Relaxed structures from a DFT study of gaseous Cr(CO)4; name: tetracarbonylchromium

They can include metastable forms and fragments. An ion may have rearranged or come apart. Learned potentials proposed many of the starting structures.

The neutral form of Cr(CO)4 (4 C, 1 Cr and 4 O atoms, singlet), relaxed in ωB97X-D3(BJ):
9
pbc="F F F"
Cr 0.476 -0.419 0.528
C -0.596 -1.962 0.168
O -1.299 -2.809 -0.125
C -1.063 0.563 0.672
O -2.026 1.183 0.738
C 0.523 -0.087 -1.273
O 0.532 0.134 -2.398
C 1.47 1.192 0.803
O 1.983 2.206 0.887

The cation of Cr(CO)4 (4 C, 1 Cr and 4 O atoms, charge +1, sextet), relaxed in ωB97X-D3(BJ):
9
pbc="F F F"
Cr 0.004 -0.005 0.003
C -0.267 -2.114 0.483
O -0.408 -3.197 0.728
C -1.806 1.097 0.521
O -2.733 1.664 0.786
C 0.392 0.209 -2.135
O 0.589 0.319 -3.231
C 1.685 0.805 1.133
O 2.545 1.224 1.712

The anion of Cr(CO)4 (4 C, 1 Cr and 4 O atoms, charge -1, doublet), relaxed in ωB97X-D3(BJ):
9
pbc="F F F"
Cr -0.443 0.3 0.464
C -1.984 -0.437 -0.315
O -2.848 -0.957 -0.89
C 0.475 -1.224 0.154
O 1.069 -2.205 -0.049
C 0.925 0.933 1.585
O 1.861 1.262 2.187
C 0.247 0.959 -1.072
O 0.699 1.369 -2.064
